Relaxed structures: P2/c LuTaO4(010) on P63mc MgTe(10-10)

4 cells of LuTaO4(010) on 3 of MgTe(10-10), with [10-1] along [0001]; the film is strained by +0.9% and −2.8% in the plane and +2.4% along its normal. The learned potential PET-MAD placed the film on the substrate, for up to three pairs of terminations. DFT then relaxed up to 6 Å on each side of the interface, with the rest of the substrate held and the rest of the film rigid, and the same atoms of each slab alone.

The interface (32 Lu, 30 Mg, 128 O, 32 Ta and 30 Te atoms), relaxed in r2SCAN+rVV10:
252
Lattice="0 7.4361 0 -13.6631 0 0 0 0 53.76" pbc="T T F"
Te -9.111 4.424 6.828
Te -4.556 4.424 6.828
Te -0.002 4.424 6.828
Mg -13.662 6.939 7.688
Mg -9.107 6.939 7.688
Mg -4.553 6.939 7.688
Mg -11.387 3.749 8.251
Mg -6.833 3.749 8.251
Mg -2.278 3.749 8.251
Te -11.383 0.881 8.385
Te -6.829 0.881 8.385
Te -2.275 0.881 8.385
Te -11.386 4.636 10.955
Te -6.832 4.636 10.955
Te -2.277 4.636 10.955
Mg -11.387 7.42 11.046
Mg -6.833 7.42 11.046
Mg -2.279 7.42 11.046
Te -9.109 0.947 12.3
Te -4.554 0.947 12.3
Te 0 0.947 12.3
Mg -9.109 3.738 12.3
Mg -4.554 3.738 12.3
Mg 0 3.738 12.3
Mg -9.109 0.02 14.93
Mg -4.554 0.02 14.93
Mg 0 0.02 14.93
Te -9.109 4.665 14.93
Te -4.554 4.665 14.93
Te 0 4.665 14.93
Te -11.386 0.947 16.244
Te -6.832 0.947 16.244
Te -2.277 0.947 16.244
Mg -11.386 3.738 16.244
Mg -6.832 3.738 16.244
Mg -2.277 3.738 16.244
Mg -11.386 0.02 18.874
Mg -6.832 0.02 18.874
Mg -2.277 0.02 18.874
Te -11.386 4.665 18.874
Te -6.832 4.665 18.874
Te -2.277 4.665 18.874
Te -9.108 0.926 20.143
Te -0.002 0.922 20.139
Te -4.55 1.011 20.201
Mg -9.093 3.722 20.233
Mg -0.016 3.714 20.214
Mg -4.553 3.779 20.152
Te -4.533 5.025 22.69
Mg -0.028 7.23 22.679
Mg -9.062 7.253 22.696
Mg -4.525 0.433 22.922
Te -9.072 4.486 22.918
Te -0.049 4.468 22.895
Te -11.388 0.478 23.963
Te -2.023 1.05 24.12
Te -7.025 1.095 24.067
Mg -11.409 3.205 24.073
Mg -6.573 4.277 24.305
Mg -2.508 4.283 24.33
O -6.467 5.765 25.828
O -12.741 2.921 25.867
O -9.944 2.852 25.859
O -5.962 3.175 25.933
O -3.066 3.153 25.946
O -2.625 5.762 25.852
O -13.346 6.032 25.914
O -9.406 6.099 25.915
Lu -7.964 2.537 26.706
Lu -1.057 2.556 26.733
Lu -11.38 6.354 26.681
Lu -4.555 6.241 26.758
Ta -7.923 6.235 26.945
Ta -1.156 6.254 26.944
Ta -4.526 2.707 27.012
Ta -11.339 2.64 27.065
O -4.602 0.799 27.485
O -7.877 0.662 27.669
O -1.096 0.67 27.693
O -11.372 0.769 27.723
O -7.975 4.438 27.747
O -11.319 4.456 27.8
O -1.119 4.462 27.786
O -4.529 4.453 27.908
O -12.999 2.523 28.493
O -6.126 2.532 28.497
O -9.71 2.623 28.513
O -2.932 2.626 28.526
O -2.762 6.269 28.494
O -13.176 6.363 28.517
O -6.266 6.353 28.455
O -9.465 6.262 28.553
Ta -13.038 0.704 29.221
Ta -6.217 0.725 29.171
Ta -9.607 4.457 29.233
Ta -2.792 4.451 29.24
Lu -9.615 0.719 29.597
Lu -2.756 0.728 29.593
Lu -13.038 4.454 29.583
Lu -6.185 4.455 29.599
O -4.774 0.369 30.295
O -11.616 0.369 30.372
O -7.608 1.075 30.353
O -0.783 1.086 30.381
O -8.192 4.08 30.388
O -1.369 4.081 30.392
O -11.03 4.816 30.392
O -4.184 4.809 30.435
O -9.942 2.249 31.305
O -3.11 2.249 31.305
O -12.699 2.936 31.31
O -5.867 2.936 31.31
O -13.358 5.967 31.305
O -6.526 5.967 31.305
O -9.283 6.654 31.31
O -2.451 6.654 31.31
Lu -7.904 2.587 32.059
Lu -1.073 2.587 32.059
Lu -11.32 6.306 32.059
Lu -4.488 6.306 32.059
Ta -11.319 2.59 32.518
Ta -4.488 2.59 32.518
Ta -7.903 6.308 32.518
Ta -1.072 6.308 32.518
O -11.466 0.743 33.184
O -7.757 0.72 33.187
O -4.635 0.743 33.184
O -0.926 0.72 33.187
O -11.173 4.438 33.187
O -4.341 4.438 33.187
O -8.05 4.461 33.184
O -1.219 4.461 33.184
O -12.88 2.578 33.997
O -9.758 2.601 33.995
O -6.048 2.578 33.997
O -2.926 2.601 33.995
O -13.173 6.319 33.995
O -9.464 6.296 33.997
O -6.342 6.319 33.995
O -2.632 6.296 33.997
Ta -13.028 0.73 34.664
Ta -6.197 0.73 34.664
Ta -9.612 4.448 34.664
Ta -2.781 4.448 34.664
Lu -9.613 0.73 35.123
Lu -2.782 0.73 35.123
Lu -13.029 4.448 35.123
Lu -6.198 4.448 35.123
O -11.649 0.386 35.874
O -4.818 0.386 35.874
O -7.575 1.076 35.874
O -0.744 1.076 35.874
O -8.234 4.104 35.874
O -1.402 4.104 35.874
O -10.991 4.794 35.874
O -4.16 4.794 35.874
O -9.942 2.249 36.809
O -3.11 2.249 36.809
O -12.699 2.936 36.814
O -5.867 2.936 36.814
O -13.358 5.967 36.809
O -6.526 5.967 36.809
O -9.283 6.654 36.814
O -2.451 6.654 36.814
Lu -7.904 2.587 37.563
Lu -1.073 2.587 37.563
Lu -11.32 6.306 37.563
Lu -4.488 6.306 37.563
Ta -11.319 2.59 38.023
Ta -4.488 2.59 38.023
Ta -7.903 6.308 38.023
Ta -1.072 6.308 38.023
O -11.466 0.743 38.688
O -7.757 0.72 38.691
O -4.635 0.743 38.688
O -0.926 0.72 38.691
O -11.173 4.438 38.691
O -4.341 4.438 38.691
O -8.05 4.461 38.688
O -1.219 4.461 38.688
O -12.88 2.578 39.501
O -9.758 2.601 39.5
O -6.048 2.578 39.501
O -2.926 2.601 39.5
O -13.173 6.319 39.5
O -9.464 6.296 39.501
O -6.342 6.319 39.5
O -2.632 6.296 39.501
Ta -13.028 0.73 40.168
Ta -6.197 0.73 40.168
Ta -9.612 4.448 40.168
Ta -2.781 4.448 40.168
Lu -9.613 0.73 40.628
Lu -2.782 0.73 40.628
Lu -13.029 4.448 40.628
Lu -6.198 4.448 40.628
O -11.649 0.386 41.379
O -4.818 0.386 41.379
O -7.575 1.076 41.378
O -0.744 1.076 41.378
O -8.234 4.104 41.379
O -1.402 4.104 41.379
O -10.991 4.794 41.378
O -4.16 4.794 41.378
O -9.913 2.245 42.342
O -3.082 2.245 42.342
O -12.727 2.934 42.337
O -5.896 2.934 42.337
O -13.329 5.963 42.342
O -6.497 5.963 42.342
O -9.311 6.652 42.337
O -2.48 6.652 42.337
Lu -7.903 2.587 43.124
Lu -1.071 2.587 43.124
Lu -11.319 6.306 43.124
Lu -4.487 6.306 43.124
Ta -11.322 2.588 43.509
Ta -4.491 2.588 43.509
Ta -7.907 6.306 43.509
Ta -1.075 6.306 43.509
O -7.843 0.677 44.209
O -1.012 0.677 44.209
O -11.397 0.781 44.207
O -4.566 0.781 44.207
O -11.259 4.395 44.209
O -4.428 4.395 44.209
O -7.981 4.499 44.207
O -1.15 4.499 44.207
O -12.999 2.534 45.02
O -6.168 2.534 45.02
O -9.662 2.643 45.031
O -2.83 2.643 45.031
O -9.584 6.252 45.02
O -2.752 6.252 45.02
O -13.078 6.361 45.031
O -6.246 6.361 45.031
Ta -13.04 0.731 45.796
Ta -6.208 0.731 45.796
Ta -9.624 4.449 45.796
Ta -2.792 4.449 45.796
Lu -9.624 0.728 45.954
Lu -2.792 0.728 45.954
Lu -13.04 4.446 45.954
Lu -6.208 4.446 45.954
O -11.56 0.704 46.892
O -4.728 0.704 46.892
O -7.687 0.771 46.892
O -0.855 0.771 46.892
O -8.144 4.422 46.892
O -1.312 4.422 46.892
O -11.102 4.489 46.892
O -4.271 4.489 46.892

The strained slab of P2/c LuTaO4(010) alone (32 Lu, 128 O and 32 Ta atoms), relaxed in r2SCAN+rVV10:
192
Lattice="0 7.4361 0 -13.6631 0 0 0 0 34.56" pbc="T T F"
O -9.828 2.548 6.791
O -2.997 2.548 6.791
O -12.813 2.606 6.792
O -5.982 2.606 6.792
O -13.243 6.266 6.791
O -9.396 6.324 6.792
O -6.411 6.266 6.791
O -2.564 6.324 6.792
Lu -7.906 2.575 7.735
Lu -1.074 2.575 7.735
Lu -11.32 6.293 7.735
Lu -4.488 6.293 7.735
Ta -11.321 2.576 7.869
Ta -4.489 2.576 7.869
Ta -7.903 6.294 7.869
Ta -1.072 6.294 7.869
O -7.867 0.668 8.64
O -1.035 0.668 8.64
O -11.356 0.765 8.636
O -4.524 0.765 8.636
O -11.283 4.386 8.64
O -4.451 4.386 8.64
O -7.94 4.483 8.636
O -1.108 4.483 8.636
O -9.674 2.622 9.45
O -2.842 2.622 9.45
O -12.96 2.527 9.452
O -6.128 2.527 9.452
O -9.544 6.245 9.452
O -2.713 6.246 9.452
O -13.09 6.34 9.45
O -6.258 6.34 9.45
Ta -13.023 0.715 10.153
Ta -6.191 0.715 10.153
Ta -9.607 4.433 10.153
Ta -2.775 4.433 10.153
Lu -9.605 0.716 10.523
Lu -2.774 0.716 10.523
Lu -13.021 4.434 10.523
Lu -6.19 4.434 10.523
O -11.602 0.365 11.307
O -4.77 0.365 11.307
O -7.611 1.071 11.308
O -0.779 1.07 11.308
O -8.186 4.083 11.307
O -1.355 4.083 11.307
O -11.026 4.788 11.308
O -4.195 4.788 11.308
O -9.936 2.235 12.241
O -3.104 2.235 12.241
O -12.693 2.922 12.246
O -5.861 2.922 12.246
O -13.351 5.953 12.241
O -6.52 5.953 12.241
O -9.277 6.64 12.246
O -2.445 6.64 12.246
Lu -7.898 2.573 12.996
Lu -1.066 2.573 12.996
Lu -11.314 6.292 12.996
Lu -4.482 6.292 12.996
Ta -11.313 2.576 13.455
Ta -4.481 2.576 13.455
Ta -7.897 6.294 13.455
Ta -1.066 6.294 13.455
O -11.46 0.729 14.12
O -7.751 0.706 14.123
O -4.628 0.729 14.12
O -0.92 0.706 14.123
O -11.167 4.424 14.123
O -8.044 4.447 14.12
O -4.335 4.424 14.123
O -1.213 4.447 14.12
O -12.874 2.564 14.933
O -9.752 2.587 14.932
O -6.042 2.564 14.933
O -2.92 2.587 14.932
O -13.167 6.305 14.932
O -9.458 6.282 14.933
O -6.336 6.305 14.932
O -2.626 6.282 14.933
Ta -13.022 0.716 15.601
Ta -6.19 0.716 15.601
Ta -9.606 4.434 15.601
Ta -2.775 4.434 15.601
Lu -9.607 0.716 16.06
Lu -2.776 0.716 16.06
Lu -13.023 4.434 16.06
Lu -6.191 4.434 16.06
O -11.643 0.372 16.811
O -4.812 0.372 16.811
O -7.569 1.062 16.811
O -0.738 1.062 16.811
O -8.227 4.09 16.811
O -1.396 4.09 16.811
O -10.985 4.78 16.811
O -4.154 4.78 16.811
O -9.936 2.235 17.746
O -3.104 2.235 17.746
O -13.351 5.953 17.746
O -6.52 5.953 17.746
O -12.693 2.922 17.751
O -5.861 2.922 17.751
O -9.277 6.64 17.751
O -2.445 6.64 17.751
Lu -7.898 2.573 18.5
Lu -1.066 2.573 18.5
Lu -11.314 6.292 18.5
Lu -4.482 6.292 18.5
Ta -11.313 2.576 18.959
Ta -4.481 2.576 18.959
Ta -7.897 6.294 18.959
Ta -1.066 6.294 18.959
O -11.46 0.729 19.625
O -7.751 0.706 19.628
O -4.628 0.729 19.625
O -0.92 0.706 19.628
O -11.167 4.424 19.628
O -8.044 4.447 19.625
O -4.335 4.424 19.628
O -1.213 4.447 19.625
O -12.874 2.564 20.438
O -9.752 2.587 20.436
O -6.042 2.564 20.438
O -2.92 2.587 20.436
O -13.167 6.305 20.436
O -9.458 6.282 20.438
O -6.336 6.305 20.436
O -2.626 6.282 20.438
Ta -13.022 0.716 21.105
Ta -6.19 0.716 21.105
Ta -9.606 4.434 21.105
Ta -2.775 4.434 21.105
Lu -9.607 0.716 21.564
Lu -2.776 0.716 21.564
Lu -13.023 4.434 21.564
Lu -6.191 4.434 21.564
O -11.643 0.372 22.315
O -4.812 0.372 22.315
O -7.569 1.062 22.315
O -0.738 1.062 22.315
O -8.227 4.09 22.315
O -1.396 4.09 22.315
O -10.985 4.78 22.315
O -4.154 4.78 22.315
O -9.907 2.231 23.279
O -3.075 2.231 23.279
O -12.721 2.92 23.274
O -5.889 2.92 23.274
O -13.323 5.949 23.279
O -6.491 5.949 23.279
O -9.305 6.638 23.274
O -2.474 6.638 23.274
Lu -7.897 2.574 24.06
Lu -1.065 2.574 24.06
Lu -11.313 6.292 24.06
Lu -4.481 6.292 24.06
Ta -11.316 2.574 24.445
Ta -4.485 2.574 24.445
Ta -7.901 6.292 24.445
Ta -1.069 6.292 24.445
O -7.837 0.663 25.145
O -1.006 0.663 25.145
O -11.391 0.767 25.143
O -4.559 0.767 25.143
O -11.253 4.381 25.145
O -4.421 4.381 25.145
O -7.975 4.485 25.143
O -1.144 4.485 25.143
O -12.993 2.52 25.956
O -6.162 2.52 25.956
O -9.656 2.629 25.968
O -2.824 2.629 25.968
O -9.577 6.238 25.956
O -2.746 6.238 25.956
O -13.071 6.347 25.968
O -6.24 6.347 25.968
Ta -13.033 0.717 26.733
Ta -6.202 0.717 26.733
Ta -9.618 4.435 26.733
Ta -2.786 4.435 26.733
Lu -9.618 0.714 26.891
Lu -2.786 0.714 26.891
Lu -13.033 4.432 26.891
Lu -6.202 4.432 26.891
O -11.554 0.69 27.829
O -4.722 0.69 27.829
O -7.68 0.757 27.829
O -0.849 0.757 27.829
O -8.138 4.408 27.829
O -1.306 4.408 27.829
O -11.096 4.475 27.829
O -4.265 4.475 27.829
